Relaxed crystal structures

Ca24PdSn3O32 (Pm-3m), relaxed in r2SCANh:
{"group": "Pm-3m", "cell": {"a": 9.487}, "sites": [["Pd", "1a", 0, 0, 0], ["Sn", "3c", 0, 0.5, 0.5], ["Ca", "12i", 0, 0.2483, 0.2483], ["Ca", "12j", 0.5, 0.2498, 0.2498], ["O", "8g", 0.2496, 0.2496, 0.2496], ["O", "6e", 0.2167, 0, 0], ["O", "6f", 0.2203, 0.5, 0.5], ["O", "12h", 0.279, 0.5, 0]]}

Ca23PdSn4O32 (P2/m), relaxed in r2SCANh:
{"group": "P2/m", "cell": {"a": 9.459, "b": 9.412, "c": 9.608, "beta": 90.05}, "sites": [["Pd", "1a", 0, 0, 0], ["Ca", "1b", 0, 0.5, 0], ["Ca", "1c", 0, 0, 0.5], ["Ca", "1d", 0.5, 0, 0], ["Ca", "1e", 0.5, 0.5, 0], ["Ca", "1f", 0, 0.5, 0.5], ["Ca", "1g", 0.5, 0, 0.5], ["Ca", "1h", 0.5, 0.5, 0.5], ["Ca", "4o", 0.2469, 0.2462, -0.0001], ["Ca", "4o", -0.0027, 0.2412, 0.2494], ["Ca", "4o", 0.2492, 0.2504, 0.5002], ["Ca", "4o", 0.499, 0.2507, 0.25], ["Sn", "2m", 0.2463, 0, 0.2548], ["Sn", "2n", 0.249, 0.5, 0.7513], ["O", "2i", 0, 0.2348, 0], ["O", "2j", 0.5, 0.2465, 0], ["O", "2k", 0, 0.252, 0.5], ["O", "2l", 0.5, 0.2504, 0.5], ["O", "2m", 0.2269, 0, 0.033], ["O", "2m", 0.0318, 0, 0.2718], ["O", "2m", 0.467, 0, 0.2437], ["O", "2m", 0.2555, 0, 0.4727], ["O", "4o", 0.2497, 0.2215, 0.2494], ["O", "2n", 0.029, 0.5, 0.7539], ["O", "2n", 0.4706, 0.5, 0.7517], ["O", "2n", 0.2503, 0.5, 0.5331], ["O", "2n", 0.2479, 0.5, 0.9705], ["O", "4o", 0.2509, 0.2779, 0.7515]]}

Ca24HgSn3O32 (Pm-3m), relaxed in r2SCANh:
{"group": "Pm-3m", "cell": {"a": 9.513}, "sites": [["Ca", "12i", 0, 0.2505, 0.2505], ["Ca", "12j", 0.5, 0.25, 0.25], ["Hg", "1a", 0, 0, 0], ["Sn", "3c", 0, 0.5, 0.5], ["O", "6e", 0.2345, 0, 0], ["O", "6f", 0.2203, 0.5, 0.5], ["O", "8g", 0.2499, 0.2499, 0.2499], ["O", "12h", 0.2802, 0.5, 0]]}

Ca24Sn3XeO32 (P4/mmm), relaxed in r2SCANh:
{"group": "P4/mmm", "cell": {"a": 9.491, "c": 9.668}, "sites": [["Xe", "1a", 0, 0, 0], ["Sn", "1c", 0.5, 0.5, 0], ["Sn", "2e", 0, 0.5, 0.5], ["Ca", "4j", 0.2533, 0.2533, 0], ["Ca", "4k", 0.2516, 0.2516, 0.5], ["Ca", "8s", 0.2424, 0, 0.2629], ["Ca", "8t", 0.2479, 0.5, 0.2504], ["O", "8r", 0.2499, 0.2499, 0.2488], ["O", "4l", 0.2197, 0, 0], ["O", "2g", 0, 0, 0.286], ["O", "4n", 0.2787, 0.5, 0], ["O", "2h", 0.5, 0.5, 0.216], ["O", "4o", 0.2223, 0.5, 0.5], ["O", "4m", 0.2839, 0, 0.5], ["O", "4i", 0, 0.5, 0.2827]]}

Ca24Sn3TeO32 (Pm-3m), relaxed in r2SCANh:
{"group": "Pm-3m", "cell": {"a": 9.525}, "sites": [["Te", "1a", 0, 0, 0], ["Sn", "3c", 0, 0.5, 0.5], ["Ca", "12i", 0, 0.2514, 0.2514], ["Ca", "12j", 0.5, 0.2501, 0.2501], ["O", "8g", 0.2499, 0.2499, 0.2499], ["O", "6e", 0.2297, 0, 0], ["O", "6f", 0.2203, 0.5, 0.5], ["O", "12h", 0.2807, 0.5, 0]]}

Ca23HgSn4O32 (Cmmm), relaxed in r2SCANh:
{"group": "Cmmm", "cell": {"a": 13.454, "b": 13.451, "c": 9.505}, "sites": [["Hg", "2a", 0, 0, 0], ["Ca", "2b", 0.5, 0, 0], ["Ca", "2c", 0.5, 0, 0.5], ["Ca", "2d", 0, 0, 0.5], ["Ca", "4e", 0.25, 0.25, 0], ["Ca", "4f", 0.25, 0.25, 0.5], ["Ca", "16r", 0.1242, 0.1247, 0.2486], ["Ca", "16r", 0.3749, 0.1251, 0.2504], ["Sn", "4g", 0.2514, 0, 0], ["Sn", "4j", 0, 0.2497, 0.5], ["O", "4k", 0, 0, 0.2566], ["O", "4l", 0, 0.5, 0.2501], ["O", "8m", 0.25, 0.25, 0.2497], ["O", "8p", 0.1426, 0.1113, 0], ["O", "8p", 0.3606, 0.1103, 0], ["O", "8o", 0.2498, 0, 0.2198], ["O", "8q", 0.1102, 0.1402, 0.5], ["O", "8q", 0.1099, 0.3601, 0.5], ["O", "8n", 0, 0.2499, 0.2794]]}

Ca24Sn4O31S (P4mm), relaxed in r2SCANh:
{"group": "P4mm", "cell": {"a": 9.607, "c": 9.461}, "sites": [["S", "1a", 0, 0, 0.2792], ["Sn", "1a", 0, 0, 0.0005], ["Sn", "1b", 0.5, 0.5, -0.0012], ["Sn", "2c", 0.5, 0, 0.5043], ["Ca", "4d", 0.2515, 0.2515, -0.0007], ["Ca", "4d", 0.2452, 0.2452, 0.4977], ["Ca", "4e", 0.2699, 0, 0.2443], ["Ca", "4e", 0.2505, 0, 0.7511], ["Ca", "4f", 0.2555, 0.5, 0.2531], ["Ca", "4f", 0.2508, 0.5, 0.7477], ["O", "1a", 0, 0, 0.7806], ["O", "4e", 0.2183, 0, 0.0007], ["O", "1b", 0.5, 0.5, 0.2211], ["O", "1b", 0.5, 0.5, 0.7784], ["O", "4f", 0.2815, 0.5, -0.0002], ["O", "2c", 0.5, 0, 0.2806], ["O", "2c", 0.5, 0, 0.7253], ["O", "4e", 0.2849, 0, 0.502], ["O", "4f", 0.2187, 0.5, 0.5003], ["O", "4d", 0.2541, 0.2541, 0.2478], ["O", "4d", 0.2496, 0.2496, 0.7496]]}

Ca24PtSn3O32 (Pm-3m), relaxed in r2SCANh:
{"group": "Pm-3m", "cell": {"a": 9.487}, "sites": [["Pt", "1a", 0, 0, 0], ["Sn", "3c", 0, 0.5, 0.5], ["Ca", "12i", 0, 0.2486, 0.2486], ["Ca", "12j", 0.5, 0.2498, 0.2498], ["O", "8g", 0.2496, 0.2496, 0.2496], ["O", "6e", 0.2183, 0, 0], ["O", "6f", 0.2204, 0.5, 0.5], ["O", "12h", 0.2791, 0.5, 0]]}

Ca24Sn3PoO32 (Pm-3m), relaxed in r2SCAN:
{"group": "Pm-3m", "cell": {"a": 9.553}, "sites": [["Po", "1a", 0, 0, 0], ["Sn", "3c", 0, 0.5, 0.5], ["Ca", "12i", 0, 0.2523, 0.2523], ["Ca", "12j", 0.5, 0.2502, 0.2502], ["O", "8g", 0.2501, 0.2501, 0.2501], ["O", "6e", 0.2359, 0, 0], ["O", "6f", 0.2208, 0.5, 0.5], ["O", "12h", 0.2807, 0.5, 0]]}

Ca23PdSn4O32 (Cmmm), relaxed in r2SCANh:
{"group": "Cmmm", "cell": {"a": 13.231, "b": 13.426, "c": 9.63}, "sites": [["Pd", "2a", 0, 0, 0], ["Ca", "2b", 0.5, 0, 0], ["Ca", "2c", 0.5, 0, 0.5], ["Ca", "2d", 0, 0, 0.5], ["Ca", "4e", 0.25, 0.25, 0], ["Ca", "4f", 0.25, 0.25, 0.5], ["Ca", "16r", 0.1206, 0.1229, 0.2495], ["Ca", "16r", 0.3737, 0.125, 0.2511], ["Sn", "4g", 0.2463, 0, 0], ["Sn", "4j", 0, 0.2508, 0.5], ["O", "4k", 0, 0, 0.2735], ["O", "4l", 0, 0.5, 0.2479], ["O", "8m", 0.25, 0.25, 0.2455], ["O", "8p", 0.1261, 0.1037, 0], ["O", "8p", 0.3563, 0.1107, 0], ["O", "8o", 0.2478, 0, 0.2161], ["O", "8q", 0.1118, 0.1423, 0.5], ["O", "8q", 0.1113, 0.362, 0.5], ["O", "8n", 0, 0.2519, 0.2813]]}

Ca23HfSn4O32 (Amm2), relaxed in r2SCANh:
{"group": "Amm2", "cell": {"a": 9.503, "b": 13.426, "c": 13.501}, "sites": [["Hf", "2a", 0, 0, -0.0021], ["Ca", "2a", 0, 0, 0.5025], ["Ca", "2b", 0.5, 0, 0], ["Ca", "2b", 0.5, 0, 0.5011], ["Ca", "4d", 0, 0.2501, 0.2526], ["Ca", "4e", 0.5, 0.2456, 0.2492], ["Ca", "8f", 0.2462, 0.1237, 0.1255], ["Ca", "8f", 0.2512, 0.1274, 0.8741], ["Ca", "8f", 0.2528, 0.1229, 0.3754], ["Ca", "8f", 0.2504, 0.1261, 0.6245], ["Sn", "2a", 0, 0, 0.2603], ["Sn", "2a", 0, 0, 0.7489], ["Sn", "4e", 0.5, 0.2492, 0.0005], ["O", "4c", 0.2297, 0, -0.0038], ["O", "4c", 0.2503, 0, 0.5025], ["O", "8f", 0.2465, 0.249, 0.2496], ["O", "4d", 0, 0.1158, 0.0898], ["O", "4d", 0, 0.1037, 0.8652], ["O", "4d", 0, 0.1163, 0.3706], ["O", "4d", 0, 0.1116, 0.6437], ["O", "4c", 0.2494, 0, 0.253], ["O", "4c", 0.2197, 0, 0.7506], ["O", "4e", 0.5, 0.1372, 0.1074], ["O", "4e", 0.5, 0.1377, 0.8893], ["O", "4e", 0.5, 0.3587, 0.112], ["O", "4e", 0.5, 0.3585, 0.892], ["O", "8f", 0.2821, 0.2488, 0.0002]]}

Ca24PdSn3O32 (Amm2), relaxed in r2SCANh:
{"group": "Amm2", "cell": {"a": 9.477, "b": 13.472, "c": 13.337}, "sites": [["Pd", "2a", 0, 0, -0.0031], ["Ca", "2a", 0, 0, 0.4964], ["Ca", "2b", 0.5, 0, 0.0018], ["Ca", "2b", 0.5, 0, 0.4994], ["Ca", "4d", 0, 0.251, 0.2582], ["Ca", "4e", 0.5, 0.2477, 0.2498], ["Ca", "8f", 0.2461, 0.1238, 0.1254], ["Ca", "8f", 0.2487, 0.1269, 0.8766], ["Ca", "8f", 0.2491, 0.1222, 0.3731], ["Ca", "8f", 0.2494, 0.1257, 0.6245], ["Ca", "2a", 0, 0, 0.2471], ["Sn", "2a", 0, 0, 0.7518], ["Sn", "4e", 0.5, 0.25, 0.0002], ["O", "4c", 0.2238, 0, -0.002], ["O", "4c", 0.2497, 0, 0.5016], ["O", "8f", 0.2462, 0.2504, 0.2499], ["O", "4d", 0, 0.1047, 0.106], ["O", "4d", 0, 0.1021, 0.8738], ["O", "4d", 0, 0.1211, 0.3666], ["O", "4d", 0, 0.1114, 0.6466], ["O", "4c", 0.2405, 0, 0.2469], ["O", "4c", 0.2187, 0, 0.7532], ["O", "4e", 0.5, 0.1375, 0.1079], ["O", "4e", 0.5, 0.1363, 0.8904], ["O", "4e", 0.5, 0.3595, 0.1119], ["O", "4e", 0.5, 0.3585, 0.8903], ["O", "8f", 0.2811, 0.2493, 0.0002]]}

Ca24PdSn3O32 (P4mm), relaxed in r2SCANh:
{"group": "P4mm", "cell": {"a": 9.498, "c": 9.527}, "sites": [["Pd", "1a", 0, 0, -0.0321], ["Sn", "1b", 0.5, 0.5, 0.001], ["Sn", "2c", 0.5, 0, 0.4993], ["Ca", "4d", 0.2453, 0.2453, 0.0003], ["Ca", "4d", 0.2488, 0.2488, 0.4999], ["Ca", "4e", 0.2414, 0, 0.2552], ["Ca", "4e", 0.2641, 0, 0.7535], ["Ca", "4f", 0.2484, 0.5, 0.2485], ["Ca", "4f", 0.2531, 0.5, 0.75], ["O", "1a", 0, 0, 0.2093], ["O", "1a", 0, 0, 0.3655], ["O", "4e", 0.2178, 0, -0.0113], ["O", "1b", 0.5, 0.5, 0.2201], ["O", "1b", 0.5, 0.5, 0.779], ["O", "4f", 0.2795, 0.5, -0.0012], ["O", "2c", 0.5, 0, 0.2801], ["O", "2c", 0.5, 0, 0.724], ["O", "4e", 0.2834, 0, 0.5059], ["O", "4f", 0.2206, 0.5, 0.5009], ["O", "4d", 0.2484, 0.2484, 0.2501], ["O", "4d", 0.2484, 0.2484, 0.7489]]}
